Relaxed structures: amorphous SiO2/HfO2 with an oxide layer of 50% Al and 50% Tb

Each slab has the added oxide between SiO2 below and HfO2 above. Learned potentials melted, quenched and relaxed it. DFT then relaxed only its middle, for up to 12 steps.

A slab (Al4Hf24O108Si24Tb4), relaxed in r2SCAN:
164
Lattice="10.5 0 0 0 10.5 0 0 0 29" pbc="T T F"
O 4.412 6.795 5.343
O 7.144 5.593 5.444
O 6.762 8.245 5.482
O 9.366 8.758 5.491
O 7.743 0.365 5.677
O 1.712 7.989 5.673
O 9.973 4.476 5.926
O 1.966 5.513 5.879
Si 6.051 6.814 5.858
Si 2.872 6.86 6.064
Si 7.913 9.271 6.072
O 7.751 3.126 6.222
Si 8.308 4.665 6.248
Si 0.274 8.526 6.311
O 5.55 1.588 6.353
Si 7.18 1.645 6.552
Si 0.908 4.649 6.785
O 0.64 10.018 6.802
O 3.124 0.401 6.903
O 1.903 3.441 7.308
Si 4.538 0.977 7.471
O 5.881 6.712 7.47
O 10.245 7.582 7.511
O 8.402 5.485 7.645
O 3.268 7.054 7.641
O 7.734 9.245 7.72
Si 1.796 0.036 7.773
O 4.245 4.676 7.846
O 7.498 1.3 8.13
O 0.429 5.288 8.217
Si 4.544 6.226 8.228
Si 3.195 3.532 8.32
Si 9.655 6.299 8.296
O 5.365 10.351 8.321
O 4.045 2.17 8.428
O 1.057 1.199 8.668
Si 6.973 10.341 8.679
O 2.264 9.379 8.819
O 2.996 3.898 9.844
O 9.267 6.508 9.826
O 4.232 6.247 9.855
O 7.292 10.447 10.213
Si 0.944 1.414 10.285
O 7.25 7.918 10.526
Si 2.2 9.422 10.479
O 10.1 0.698 10.834
O 1.02 2.884 10.845
Si 3.455 5.106 10.785
O 2.2 0.526 10.968
Si 8.151 6.628 10.988
O 6.992 5.452 11.096
O 0.773 8.913 11.122
O 3.488 8.776 11.219
Si 7.306 9.304 11.327
O 2.044 5.309 11.588
O 4.586 4.628 11.851
Si 10.187 9.947 11.88
Si 1.098 4.016 12.019
Si 5.837 5.587 12.241
O 5.96 9.517 12.178
O 8.669 9.459 12.156
O 10.107 4.309 12.411
O 8.742 6.813 12.437
O 5.149 7.066 12.426
Si 4.641 8.584 12.364
O 1.972 3.283 13.301
O 0.184 10.344 13.345
O 6.416 5.2 13.697
Tb 8.777 5.182 13.841
O 4.099 9.165 13.783
Tb 2.206 0.511 13.929
O 3.103 6.521 14.565
O 1.676 9.018 14.748
Si 1.421 3.496 14.85
O 0.432 4.768 14.892
O 0.625 2.073 15.062
O 9.302 6.856 15.31
Si 2.416 7.709 15.338
Tb 4.915 5.568 15.364
Tb 9.995 8.998 15.435
O 3.79 0.789 15.488
O 6.305 0.376 15.599
Hf 5.041 9.276 15.627
O 6.082 7.567 15.739
O 5.703 3.463 15.818
O 8.613 3.577 15.777
O 9.033 0.433 15.936
Al 5.169 1.778 15.977
O 2.497 3.673 16.048
Al 10.499 5.899 16.123
Al 9.646 2.094 16.163
O 1.181 7.197 16.335
O 3.44 8.276 16.517
Hf 7.5 0.213 17.308
Hf 7.224 3.795 17.29
O 8.424 8.832 17.329
O 5.616 5.596 17.539
O 8.137 5.617 17.548
O 8.287 2.068 17.619
O 5.744 1.816 17.683
O 0.334 2.029 17.662
O 0.208 5.11 17.659
O 5.843 9.283 17.669
O 0.587 9.448 17.652
Hf 7.021 7.285 17.769
O 2.787 5.729 17.94
Hf 1.872 3.772 18.081
Hf 2.059 7.731 18.244
Al 1.601 0.437 18.328
O 2.789 1.789 18.342
O 2.877 9.675 18.687
O 8.494 0.208 19.226
Hf 9.5 5.473 19.241
Hf 4.415 5.581 19.226
Hf 9.656 9.052 19.174
Hf 9.562 2.078 19.302
Hf 4.584 2.206 19.312
O 8.445 3.806 19.316
O 8.555 7.332 19.334
Hf 4.67 9.1 19.341
O 3.313 3.881 19.482
O 0.601 7.417 19.607
O 3.474 7.406 19.608
O 5.929 7.354 19.568
O 0.519 3.764 19.736
O 5.772 3.85 19.67
O 0.54 0.413 19.766
O 5.471 0.384 19.844
O 4.618 2.1 21.399
O 9.872 2.099 21.375
O 4.617 5.599 21.398
O 9.871 5.598 21.375
O 4.617 9.099 21.399
O 9.871 9.098 21.375
O 1.9 2.092 21.584
O 7.145 2.102 21.583
O 1.899 5.594 21.582
O 7.144 5.599 21.584
O 1.9 9.095 21.585
O 7.142 9.1 21.585
Hf 0.786 0.344 21.863
Hf 6.03 0.35 21.88
Hf 0.785 3.843 21.86
Hf 6.03 3.849 21.881
Hf 0.785 7.345 21.86
Hf 6.03 7.348 21.881
Hf 3.365 2.093 22.982
Hf 8.622 2.099 22.963
Hf 3.364 5.593 22.98
Hf 8.622 5.597 22.963
Hf 3.366 9.093 22.982
Hf 8.621 9.098 22.963
O 9.913 0.348 23.331
O 9.916 3.845 23.331
O 9.915 7.349 23.33
O 2.217 0.343 23.403
O 4.66 0.347 23.355
O 7.474 0.351 23.398
O 2.218 3.844 23.398
O 4.661 3.847 23.357
O 7.476 3.85 23.399
O 2.217 7.343 23.399
O 4.661 7.345 23.355
O 7.475 7.348 23.397

A slab (Al4Hf24O108Si24Tb4), relaxed in r2SCAN:
164
Lattice="10.5 0 0 0 10.5 0 0 0 29" pbc="T T F"
O 4.008 6.889 5.386
O 0.987 2.714 5.524
O 1.86 5.415 5.512
O 1.375 8.033 5.57
O 0.278 0.039 5.716
O 5.607 4.732 5.756
O 6.736 7.254 5.771
O 9.162 8.438 5.924
Si 2.464 6.873 5.982
O 5.872 1.86 6.107
Si 0.933 4.253 6.145
Si 5.41 6.345 6.08
Si 0.179 8.973 6.223
O 9.908 4.815 6.251
Si 1.073 1.298 6.375
O 6.916 9.828 6.369
O 2.594 0.757 6.597
Si 6.163 3.413 6.573
O 7.766 3.491 6.592
Si 7.649 8.38 6.561
Si 6.219 0.589 7.104
Si 8.824 4.387 7.391
O 2.664 7.051 7.603
O 1.383 4.031 7.675
O 5.21 6.527 7.679
O 4.829 0.07 7.8
O 0.377 8.959 7.821
O 0.527 1.597 7.905
Si 3.307 0.58 8.052
O 5.564 3.476 8.074
O 8.032 5.595 8.071
O 7.292 1.156 8.216
O 7.77 8.082 8.172
Si 3.836 6.4 8.53
O 9.531 3.603 8.632
O 3.392 2.081 8.674
Si 0.557 3.048 8.654
O 3.46 4.846 8.652
Si 4.21 3.451 8.938
O 2.446 10.055 9.014
Si 7.886 6.8 9.139
Si 0.746 9.647 9.197
O 9.772 10.432 9.435
Si 8.275 0.658 9.577
O 4.057 7.213 9.893
O 1.207 3.082 10.094
O 6.616 6.511 10.095
O 9.129 7.079 10.11
O 0.833 8.534 10.399
O 8.66 1.935 10.526
O 4.569 3.52 10.53
O 7.332 10.156 10.49
O 0.682 5.688 10.635
Si 5.31 6.992 10.917
Si 0.01 7.148 10.944
Si 1.002 4.219 11.254
O 5.675 8.378 11.663
Si 9.546 2.03 11.933
Si 4.074 4.346 11.856
O 2.457 4.374 11.921
O 4.796 5.813 11.893
Si 6.771 9.578 11.904
O 0.161 0.885 12.079
O 10.259 3.557 12.089
O 10.479 7.472 12.491
O 5.822 0.223 12.646
O 7.942 9.059 12.871
Tb 0.762 9.467 12.869
O 8.437 1.891 13.112
O 4.614 3.557 13.139
O 2.962 9.224 13.306
Al 4.334 10.316 13.503
Tb 6.3 2.359 13.707
O 3.74 1.325 14.149
Si 8.456 8.765 14.453
O 2.657 4.487 14.63
O 9.852 9.682 14.567
Al 3.577 3.039 14.808
O 8.546 7.212 14.798
Al 3.209 8.664 15.032
O 7.723 3.337 15.188
O 3.358 6.996 15.183
O 4.659 9.702 15.175
Tb 9.059 1.405 15.295
O 7.453 9.771 15.325
Tb 9.418 5.184 15.507
O 5.205 2.861 15.577
Si 2.442 5.737 15.57
O 10.423 3.07 15.714
O 0.905 6.281 15.748
Al 3.477 0.672 15.93
O 2.144 9.885 15.85
O 2.582 2.219 16.171
Hf 6.654 3.291 16.921
O 7.402 1.297 16.991
O 7.864 5.091 17.144
O 2.706 5.332 17.146
Hf 6.396 9.819 17.058
O 4.647 0.671 17.295
O 10.069 1.01 17.293
O 7.534 8.08 17.358
Hf 0.963 2.693 17.453
O 5.321 4.759 17.539
O 5.069 8.149 17.502
O 10.182 8.095 17.492
Hf 0.813 9.807 17.526
O 10.496 4.719 17.672
Hf 6.372 6.502 17.871
Hf 1.079 6.529 17.977
O 2.146 8.393 18.028
O 1.924 0.758 18.334
O 7.705 3.053 18.799
O 2.478 3.161 18.782
Hf 8.71 1.232 18.91
Hf 3.748 4.678 18.921
O 7.56 10.029 18.859
Hf 3.728 1.318 19.024
Hf 8.946 4.684 19.004
Hf 8.791 8.242 18.976
Hf 3.791 8.091 19.067
O 7.706 6.417 19.336
O 10.17 2.804 19.368
O 2.514 6.323 19.388
O 10.131 9.918 19.394
O 4.911 2.915 19.469
O 5.038 6.454 19.473
O 10.196 6.484 19.495
O 4.554 9.938 19.546
O 3.736 1.172 21.13
O 8.986 1.175 21.119
O 3.736 4.671 21.13
O 8.99 4.677 21.116
O 3.732 8.179 21.13
O 8.986 8.186 21.116
O 1.018 1.177 21.321
O 6.264 1.173 21.324
O 1.018 4.674 21.318
O 6.264 4.677 21.316
O 1.015 8.178 21.323
O 6.262 8.176 21.317
Hf 5.151 2.924 21.61
Hf 10.403 2.924 21.601
Hf 5.149 6.425 21.611
Hf 10.405 6.426 21.599
Hf 5.147 9.925 21.613
Hf 10.401 9.928 21.603
Hf 2.487 1.173 22.716
Hf 7.741 1.174 22.706
Hf 2.486 4.671 22.714
Hf 7.74 4.677 22.701
Hf 2.486 8.175 22.716
Hf 7.739 8.177 22.702
O 1.339 2.925 23.137
O 3.784 2.921 23.086
O 6.595 2.929 23.131
O 9.034 2.927 23.072
O 1.342 6.423 23.132
O 3.784 6.424 23.086
O 6.596 6.427 23.13
O 9.037 6.429 23.069
O 1.34 9.926 23.137
O 3.783 9.924 23.091
O 6.594 9.923 23.135
O 9.035 9.928 23.079

A slab (Al4Hf24O108Si24Tb4), relaxed in r2SCAN:
164
Lattice="10.5 0 0 0 10.5 0 0 0 29" pbc="T T F"
O 7.545 0.778 5.295
O 10.329 0.141 5.411
O 1.851 8.677 5.523
O 4.796 1.503 5.639
O 2.401 5.958 5.741
O 2.276 0.732 5.789
O 6.737 3.185 5.807
Si 8.825 0.057 6.024
O 4.416 7.71 6.024
O 8.548 8.969 6.019
Si 6.364 1.635 6.052
Si 1.202 10.078 6.116
O 6.147 5.694 6.219
Si 2.773 7.508 6.176
O 2.776 3.269 6.299
Si 3.366 1.736 6.406
Si 2.027 4.667 6.709
O 0.393 4.509 6.755
Si 6.69 4.343 6.92
O 9.346 6.672 6.96
Si 5.548 6.995 6.981
Si 8.456 7.984 7.284
O 8.212 4.478 7.462
O 6.854 7.806 7.492
O 8.913 0.657 7.556
O 6.475 1.238 7.634
Si 9.656 5.201 7.571
O 0.888 9.844 7.707
O 2.497 7.604 7.776
O 3.584 1.217 7.921
O 5.593 3.934 8.062
O 2.55 5.073 8.197
O 4.798 6.534 8.341
Si 7.773 1.135 8.618
O 9.142 8.653 8.589
Si 3.217 6.475 8.687
Si 0.05 9.358 9.009
O 10.115 5.268 9.118
Si 3.78 1.383 9.507
O 8.427 2.276 9.531
Si 5.554 3.862 9.73
O 7.263 10.424 9.677
O 4.718 0.155 9.942
O 10.2 0.168 9.893
O 4.3 2.859 9.955
O 0.743 8.308 10.014
O 3.162 6.912 10.2
O 2.413 1.311 10.398
O 5.444 5.239 10.586
Si 6.003 9.881 10.561
O 6.642 3.161 10.746
Si 10.36 5.133 10.694
O 5.694 8.302 10.766
O 1.447 5.156 11.04
Al 4.728 6.837 10.958
Si 8.272 2.823 11.16
O 9.564 3.831 11.186
O 9.732 6.494 11.369
Si 9.967 0.082 11.476
Si 0.127 7.848 11.457
O 8.896 1.264 11.882
O 9.593 9.049 11.938
Si 2.274 1.004 11.97
O 6.209 0 12.107
O 0.906 0.201 12.199
Si 2.22 6.059 12.214
O 1.443 7.517 12.344
O 3.874 6.14 12.417
O 3.584 0.181 12.452
O 7.751 3.28 12.813
Tb 5.565 4.037 13.036
O 2.106 2.213 13.059
Si 4.999 0.341 13.183
O 1.691 5.229 13.501
O 5.466 1.827 13.693
Tb 7.763 1.369 13.869
O 5.201 9.784 14.393
Si 1.654 1.687 14.556
O 0.054 1.312 14.675
O 4.096 4.4 14.817
O 6.63 5.02 14.86
O 8.334 10.035 14.947
O 2.664 0.579 15.15
Hf 2.11 4.878 15.322
O 1.875 2.899 15.635
O 8.719 6.692 15.555
Al 8.357 8.409 15.566
Hf 8.496 4.559 15.652
Al 5.136 5.411 15.777
O 4.299 6.995 15.8
O 8.01 2.56 15.86
O 1.705 6.959 15.859
O 0.026 4.909 16.054
Hf 4.978 8.847 16.081
O 10.101 8.739 16.159
Hf 9.998 0.188 16.253
O 6.794 8.185 16.449
Hf 10.491 6.853 16.855
Tb 3.221 1.651 17.021
Al 2.897 6.941 17.234
O 5.081 0.039 17.349
O 2.918 5.113 17.284
O 1.097 0.574 17.445
O 5.649 5.498 17.484
O 8.526 0.132 17.638
O 8.344 4.964 17.588
Tb 6.78 1.593 17.653
O 4.915 2.856 17.698
O 3.873 8.319 17.916
Hf 7.165 6.746 18.142
O 1.399 6.775 18.345
O 8.957 7.721 18.337
O 2.169 2.87 18.701
O 10.018 2.532 19.069
Hf 5.22 4.251 19.084
Hf 1.72 4.821 19.064
O 6.928 3.034 19.246
O 6.501 8.276 19.193
Hf 4.839 9.602 19.235
Hf 1.104 1.253 19.28
Hf 8.391 9.473 19.284
Hf 8.748 3.942 19.365
O 3.209 0.311 19.638
O 6.668 0.205 19.654
O 10.272 5.237 19.748
O 6.819 5.53 19.748
O 3.477 5.288 19.803
O 10.119 10.471 19.815
O 1.482 4.147 21.405
O 4.984 4.147 21.402
O 8.486 4.149 21.4
O 1.475 9.398 21.397
O 4.984 9.397 21.397
O 8.495 9.399 21.397
O 1.483 1.425 21.591
O 4.984 1.422 21.593
O 8.486 1.425 21.588
O 1.481 6.673 21.593
O 4.982 6.672 21.594
O 8.483 6.675 21.589
Hf 3.231 0.311 21.88
Hf 6.736 0.31 21.879
Hf 10.234 0.306 21.882
Hf 3.23 5.558 21.887
Hf 6.733 5.559 21.884
Hf 10.231 5.556 21.885
Hf 1.482 2.891 22.987
Hf 4.984 2.894 22.984
Hf 8.486 2.892 22.982
Hf 1.48 8.145 22.981
Hf 4.983 8.144 22.981
Hf 8.485 8.144 22.98
O 3.229 9.438 23.349
O 6.736 9.437 23.349
O 3.233 1.745 23.408
O 6.735 1.745 23.407
O 10.233 1.741 23.41
O 3.233 4.187 23.36
O 6.735 4.186 23.355
O 10.229 4.184 23.358
O 3.231 6.998 23.409
O 6.733 6.997 23.407
O 10.23 6.993 23.409
O 10.234 9.436 23.36

A slab (Al4Hf24O108Si24Tb4), relaxed in r2SCAN:
164
Lattice="10.5 0 0 0 10.5 0 0 0 29" pbc="T T F"
O 3.939 5.173 5.3
O 6.318 6.711 5.277
O 1.421 1.264 5.531
O 8.316 8.392 5.455
O 9.181 1.003 5.597
O 1.202 4.577 5.595
O 3.978 0.631 5.731
O 0.269 9.429 5.731
O 8.992 4.563 5.793
O 10.44 6.802 5.803
O 5.67 9.144 5.763
O 6.534 1.057 5.955
Si 5.37 5.598 5.968
Si 6.825 8.054 6.038
Si 0.126 0.5 6.114
O 6.305 4.277 6.125
Si 2.709 4.539 6.187
Si 9.786 8.22 6.162
Si 10.389 5.257 6.276
Si 5.329 0.082 6.406
Si 2.78 1.459 6.4
O 3.137 3.019 6.484
Si 7.97 1.132 6.678
Si 7.769 4.099 6.783
O 8.038 2.604 7.313
O 4.993 6.322 7.369
O 2.613 5.385 7.571
O 0.086 0.824 7.726
O 7.034 8.044 7.667
O 9.595 8.329 7.777
O 8.042 10.459 7.79
O 2.591 0.856 7.901
O 10.423 5.112 7.91
O 5.168 0.045 8.029
O 7.86 4.992 8.133
Si 3.793 6.082 8.412
Si 8.206 8.943 8.355
Si 1.27 0.757 8.828
Si 9.235 4.966 9.002
O 3.516 7.456 9.188
Si 4.631 0.656 9.43
O 4.379 4.934 9.391
O 4.154 2.226 9.501
O 0.932 9.848 9.589
O 1.107 1.892 9.922
O 8.091 8.737 9.942
O 3.488 10.093 9.894
O 9.94 3.864 10.023
O 9.047 6.248 9.958
Si 3.885 3.662 10.221
Si 3.562 8.539 10.398
O 5.784 0.473 10.554
O 2.306 3.99 10.553
Si 0.821 3.275 10.675
Si 8.747 7.546 10.878
Si 0.894 9.194 11.094
O 10.166 8.173 11.334
O 2.242 8.279 11.276
O 4.928 8.521 11.288
O 4.835 3.689 11.542
Si 5.486 9.989 11.827
O 7.802 7.105 12.095
O 0.899 10.369 12.172
O 0.641 3.104 12.29
O 6.853 9.84 12.637
O 4.349 0.127 12.796
Si 4.881 4.165 13.073
O 5.326 5.689 13.345
Al 6.929 6.572 13.46
Tb 10.339 0.893 13.601
Al 1.628 3.715 13.647
O 3.42 3.714 13.655
O 5.821 3.007 13.853
O 8.193 1.453 14.093
O 9.299 9.396 14.13
Tb 3.923 1.446 14.313
O 1.098 5.137 14.444
O 7.779 5.412 14.473
Hf 7.406 9.761 14.498
O 1.52 2.179 14.556
O 6.45 7.918 14.631
Si 6.923 2.157 14.76
O 6.036 0.859 15.226
O 0.393 0.115 15.741
Si 7.202 4.847 15.846
Tb 4.721 7.061 15.772
Al 9.98 9.099 15.785
O 7.378 3.186 15.953
O 10.204 7.347 16.018
O 3.117 0.528 16.139
O 5.681 5.266 16.144
Hf 1.046 5.877 16.206
O 8.334 9.555 16.489
Hf 1.289 1.734 16.558
O 2.66 7.005 16.651
O 2.046 3.751 16.759
O 8.08 5.264 17.144
O 9.943 2.044 17.455
O 4.757 8.498 17.735
O 10.411 5.166 17.779
Tb 8.72 7.344 17.941
O 10.333 9.061 17.874
Hf 3.681 0.209 18.004
O 4.758 2.075 17.986
Hf 8.991 0.184 18.223
Hf 8.743 3.572 18.234
O 4.048 5.517 18.285
O 2.245 1.536 18.366
Hf 3.226 3.552 18.357
Al 3.279 7.395 18.459
O 7.732 1.703 18.719
O 2.567 9.242 18.851
O 7.628 9.379 18.96
O 6.84 6.919 19.099
O 6.894 3.964 19.152
O 1.761 6.951 19.276
Hf 5.898 8.723 19.522
Hf 5.97 2.122 19.566
Hf 5.59 5.454 19.575
Hf 0.732 8.815 19.614
O 1.959 3.994 19.709
Hf 0.603 5.341 19.666
O 5 0.149 19.758
O 9.555 3.922 19.978
O 9.816 7.211 19.953
O 9.952 10.475 19.978
O 4.587 3.611 20.095
O 4.43 7.266 20.068
O 0.487 1.919 21.698
O 5.737 1.92 21.7
O 0.487 5.428 21.696
O 5.738 5.425 21.7
O 0.489 8.926 21.697
O 5.738 8.925 21.7
O 3.21 1.929 21.894
O 8.459 1.93 21.894
O 3.21 5.428 21.895
O 8.459 5.429 21.892
O 3.21 8.928 21.893
O 8.461 8.927 21.893
Hf 4.326 0.178 22.183
Hf 9.576 0.179 22.181
Hf 4.324 3.679 22.186
Hf 9.573 3.68 22.183
Hf 4.325 7.18 22.183
Hf 9.576 7.178 22.181
Hf 1.739 1.925 23.282
Hf 6.99 1.926 23.284
Hf 1.739 5.427 23.282
Hf 6.99 5.427 23.284
Hf 1.739 8.927 23.282
Hf 6.991 8.927 23.284
O 0.446 0.178 23.654
O 2.887 0.178 23.707
O 5.697 0.179 23.656
O 8.138 0.177 23.706
O 0.447 3.68 23.652
O 2.887 3.677 23.71
O 5.697 3.677 23.658
O 8.138 3.679 23.71
O 0.446 7.18 23.654
O 2.887 7.177 23.708
O 5.697 7.181 23.656
O 8.139 7.176 23.708

A slab (Al4Hf24O108Si24Tb4), relaxed in r2SCAN:
164
Lattice="10.5 0 0 0 10.5 0 0 0 29" pbc="T T F"
O 1.486 5.811 5.205
O 1.448 0.438 5.499
O 2.027 2.975 5.461
O 0.643 8.482 5.562
O 9.312 0.175 5.88
O 3.98 1.221 5.877
Si 1.259 4.335 5.919
O 6.756 0.891 6.042
O 10.128 4.132 5.958
Si 1.515 7.2 6.114
O 5.111 9.277 6.123
Si 0.287 9.986 6.121
Si 2.407 1.551 6.195
O 3.102 7.544 6.328
Si 5.26 0.381 6.447
Si 8.188 0.898 6.854
Si 4.492 8.036 7.006
O 7.865 5.227 7.135
O 8.543 2.497 7.181
Si 9.067 4.085 7.214
O 5.612 6.841 7.202
O 1.867 4.511 7.422
O 0.76 6.857 7.521
O 0.387 9.993 7.744
O 2.063 1.444 7.825
O 5.217 0.581 8.048
Si 6.961 6.324 8
O 8.077 10.421 8.199
Si 0.943 5.465 8.342
O 7.754 7.709 8.433
O 10.018 4.666 8.465
O 4.125 8.691 8.463
Si 0.948 0.635 8.746
Si 7.755 9.165 9.144
O 10.322 1.786 9.237
Si 4.861 9.972 9.156
O 6.536 5.415 9.276
O 6.281 9.408 9.746
O 1.497 5.638 9.87
O 1.554 10.472 10.079
O 8.145 3.471 10.249
O 8.941 9.179 10.213
Si 9.639 2.675 10.456
O 5.303 3.444 10.52
Si 6.72 4.319 10.454
O 4.142 10.452 10.456
O 2.846 2.084 10.745
Si 2.752 0.468 11.058
O 0.294 3.664 11.071
Si 1.382 4.843 11.299
Si 3.944 3.075 11.359
O 9.353 1.592 11.608
O 2.998 4.425 11.701
Si 9.053 8.689 11.747
O 6.581 5.201 11.827
O 8.096 7.381 11.882
O 0.055 8.339 12.085
O 2.757 0.004 12.561
O 0.89 5.681 12.614
O 8.331 9.888 12.622
O 6.972 1.79 12.687
O 4.416 2.345 12.734
Si 8.428 1.002 12.767
Si 7.447 6.234 12.804
O 2.97 7.54 13.123
Al 1.097 7.645 13.291
O 8.546 5.32 13.508
Tb 4.382 5.845 13.483
Si 5.775 2.373 13.612
O 6.287 6.904 13.743
Al 3.028 9.263 13.754
Al 10.173 5.453 14.026
O 8.969 1.289 14.25
O 5.763 3.864 14.195
O 1.423 9.069 14.36
O 0.04 7.029 14.631
O 5.849 1.316 14.962
O 4.33 9.493 14.958
O 0.198 4.365 15.224
O 4.503 6.092 15.591
Al 4.457 0.511 15.849
Hf 7.788 1.058 15.792
O 3.23 1.733 15.867
Tb 5.762 7.783 15.986
Tb 0.145 8.694 16.075
Tb 6.105 4.471 16.309
O 8.551 9.78 16.331
O 7.899 2.889 16.407
O 7.3 6.229 16.44
O 1.657 10.264 16.648
O 0.796 2.387 16.71
Si 0.51 3.989 16.72
Si 2.011 1.355 16.849
O 1.688 4.794 17.504
O 4.629 0.099 17.562
O 1.691 7.85 17.842
O 7.074 0.931 17.863
O 9.806 4.216 17.861
O 4.553 4.707 17.977
O 4.259 7.848 17.965
O 9.496 7.925 18.027
O 6.901 8.151 18.039
O 9.604 0.947 18.345
Hf 3.046 6.132 18.306
Hf 2.858 9.537 18.297
O 2.356 1.147 18.445
O 7.207 4.446 18.373
Hf 8.018 6.374 18.354
Hf 8.254 2.643 18.474
Hf 8.22 9.751 18.481
Hf 5.413 0.961 19.499
Hf 0.312 7.892 19.605
Hf 5.532 8.041 19.64
Hf 0.602 1.156 19.711
Hf 5.559 4.34 19.681
Hf 0.405 4.482 19.682
O 1.385 9.665 19.706
O 6.733 2.521 19.793
O 1.54 6.18 19.763
O 6.646 6.346 19.818
O 1.474 2.913 19.925
O 6.643 9.822 19.86
O 9.428 6.166 19.98
O 4.087 9.693 20.014
O 4.316 2.668 20.06
O 9.458 2.829 20.108
O 4.132 6.208 20.057
O 9.363 9.476 20.108
O 5.304 0.95 21.734
O 0.051 0.959 21.722
O 0.052 4.457 21.725
O 5.308 4.452 21.731
O 5.308 7.944 21.737
O 0.055 7.953 21.726
O 2.777 0.945 21.918
O 8.023 0.96 21.926
O 2.777 4.444 21.92
O 8.025 4.462 21.93
O 2.781 7.943 21.925
O 8.026 7.956 21.929
Hf 3.893 2.696 22.211
Hf 9.139 2.709 22.21
Hf 3.895 6.193 22.215
Hf 9.141 6.208 22.215
Hf 3.894 9.696 22.216
Hf 9.138 9.709 22.209
Hf 1.304 0.947 23.306
Hf 6.555 0.955 23.319
Hf 1.305 4.445 23.309
Hf 6.554 4.455 23.321
Hf 1.306 7.945 23.31
Hf 6.556 7.952 23.324
O 0.011 2.704 23.682
O 2.453 2.693 23.733
O 5.261 2.704 23.688
O 7.704 2.706 23.741
O 0.009 6.203 23.688
O 2.45 6.192 23.733
O 5.258 6.196 23.697
O 7.703 6.208 23.747
O 0.008 9.708 23.68
O 2.449 9.695 23.733
O 5.257 9.702 23.695
O 7.7 9.706 23.738

A slab (Al4Hf24O108Si24Tb4), relaxed in r2SCAN:
164
Lattice="10.5 0 0 0 10.5 0 0 0 29" pbc="T T F"
O 1.109 0.936 5.338
O 3.78 10.468 5.26
O 9.047 0.356 5.549
O 6.567 9.819 5.519
O 8.426 7.992 5.677
Si 2.573 0.771 6.019
Si 8.095 9.594 6.051
Si 10.237 1.318 6.173
O 10.096 2.97 6.184
O 6.473 6.124 6.175
Si 5.128 10.182 6.184
O 3.135 2.263 6.358
O 8.878 5.301 6.422
Si 7.968 6.648 6.533
O 5.051 3.951 6.703
O 5.435 1.147 6.866
Si 9.962 4.317 7.146
O 4.681 8.892 7.069
Si 4.541 2.48 7.154
Si 5.628 5.337 7.326
O 0.673 5.413 7.425
O 2.347 10.496 7.455
O 10.433 0.871 7.728
O 8.275 9.634 7.663
O 2.32 7.533 7.844
O 4.578 6.407 7.934
O 7.896 7.128 8.102
Si 3.906 7.888 8.083
Si 0.96 6.769 8.319
O 10.276 7.886 8.307
O 6.603 4.826 8.525
Si 1.273 0.52 8.559
O 9.624 3.639 8.593
Si 8.754 8.41 8.615
O 4.354 2.448 8.76
O 1.914 1.775 9.386
O 3.813 8.347 9.589
O 1.012 9.896 9.685
Si 3.205 2.626 9.874
O 1.309 6.371 9.858
O 2.695 4.137 10.128
Si 9.472 3.611 10.194
Si 6.736 5.086 10.175
O 8.418 8.673 10.154
O 8.11 4.359 10.589
O 6.716 6.676 10.619
O 5.887 9.279 10.601
O 9.578 2.081 10.735
Si 1.581 5.112 10.821
O 0.169 4.377 10.918
Si 7.094 8.233 10.995
Si 4.346 8.895 10.975
O 5.588 4.282 11.053
Si 1.527 9.813 11.216
O 3.962 2.134 11.253
O 3.189 10.044 11.347
O 1.066 0.686 12.001
Si 5.144 3.056 12.04
O 1.087 8.523 11.998
Si 10.156 1.565 12.172
O 4.329 7.846 12.179
O 2.042 5.48 12.338
O 7.38 8.691 12.53
O 6.321 2.084 12.555
O 9.005 0.708 12.887
O 0.162 2.772 13.104
O 4.144 3.495 13.285
O 7.946 6.155 13.285
O 5.25 10.213 13.344
Hf 7.113 0.402 13.509
Tb 3.227 0.868 13.495
Al 2.975 4.746 13.666
Al 4.74 8.553 13.726
Tb 1.74 7.566 13.763
Al 7.643 7.809 14.05
O 3.602 6.248 14.329
O 3.162 9.172 14.271
Si 8.077 5.419 14.698
O 5.915 7.716 14.721
O 1.803 4.245 14.94
O 8.212 9.38 14.87
O 1.306 0.974 14.969
Hf 0.314 2.763 15.069
O 9.13 4.24 15.06
O 6.631 1.293 15.284
O 6.645 4.857 15.343
O 0.718 8.694 15.33
O 8.397 6.841 15.506
O 3.978 1.081 15.631
O 9.345 1.629 15.847
Hf 10.005 10.175 15.835
Hf 4.941 6.056 15.864
Si 5.412 1.084 16.38
Tb 7.718 3.003 16.39
Tb 2.671 9.798 16.419
O 3.823 4.663 16.619
Al 2.097 4.477 16.719
O 3.475 7.612 16.776
Hf 7.824 7.901 17.135
O 0.756 3.367 17.175
O 5.557 10.17 17.172
O 5.755 2.338 17.408
O 6.161 6.746 17.393
O 8.801 9.663 17.448
O 0.766 10.343 17.516
O 1.569 5.891 17.7
O 9.112 6.795 18.048
Si 2.779 6.988 18.104
O 8.298 3.062 18.509
O 3.279 10.215 18.571
O 1.784 7.992 18.926
O 3.846 6.175 18.964
Hf 10.48 2.927 19.058
O 7.08 8.502 19.089
Hf 0.154 6.693 19.224
Hf 5.254 10.132 19.209
O 7.082 0.765 19.341
O 1.653 1.875 19.303
Hf 6.365 2.759 19.386
Hf 5.714 6.673 19.37
Hf 8.535 9.978 19.409
Hf 1.487 10.456 19.364
O 5.887 4.693 19.614
O 9.827 1.056 19.822
O 10.255 4.79 19.83
O 4.792 1.471 19.937
O 9.92 8.49 19.939
O 4.68 8.356 19.967
O 0.767 3.071 21.52
O 6.02 3.072 21.526
O 0.77 6.568 21.518
O 6.019 6.573 21.526
O 0.769 10.069 21.52
O 6.022 10.069 21.524
O 3.494 3.074 21.722
O 8.74 3.073 21.714
O 3.493 6.575 21.72
O 8.742 6.575 21.713
O 3.492 10.076 21.722
O 8.744 10.073 21.714
Hf 4.608 1.324 22.013
Hf 9.857 1.324 22.002
Hf 4.609 4.826 22.011
Hf 9.857 4.824 22
Hf 4.606 8.326 22.012
Hf 9.858 8.324 22.001
Hf 2.021 3.073 23.106
Hf 7.274 3.071 23.108
Hf 2.02 6.571 23.106
Hf 7.276 6.574 23.107
Hf 2.019 10.072 23.108
Hf 7.276 10.07 23.108
O 0.728 1.323 23.475
O 3.168 1.324 23.537
O 5.982 1.322 23.483
O 8.423 1.322 23.529
O 0.727 4.824 23.474
O 3.169 4.824 23.534
O 5.981 4.826 23.483
O 8.421 4.824 23.526
O 0.727 8.323 23.475
O 3.166 8.324 23.535
O 5.98 8.328 23.482
O 8.424 8.322 23.531
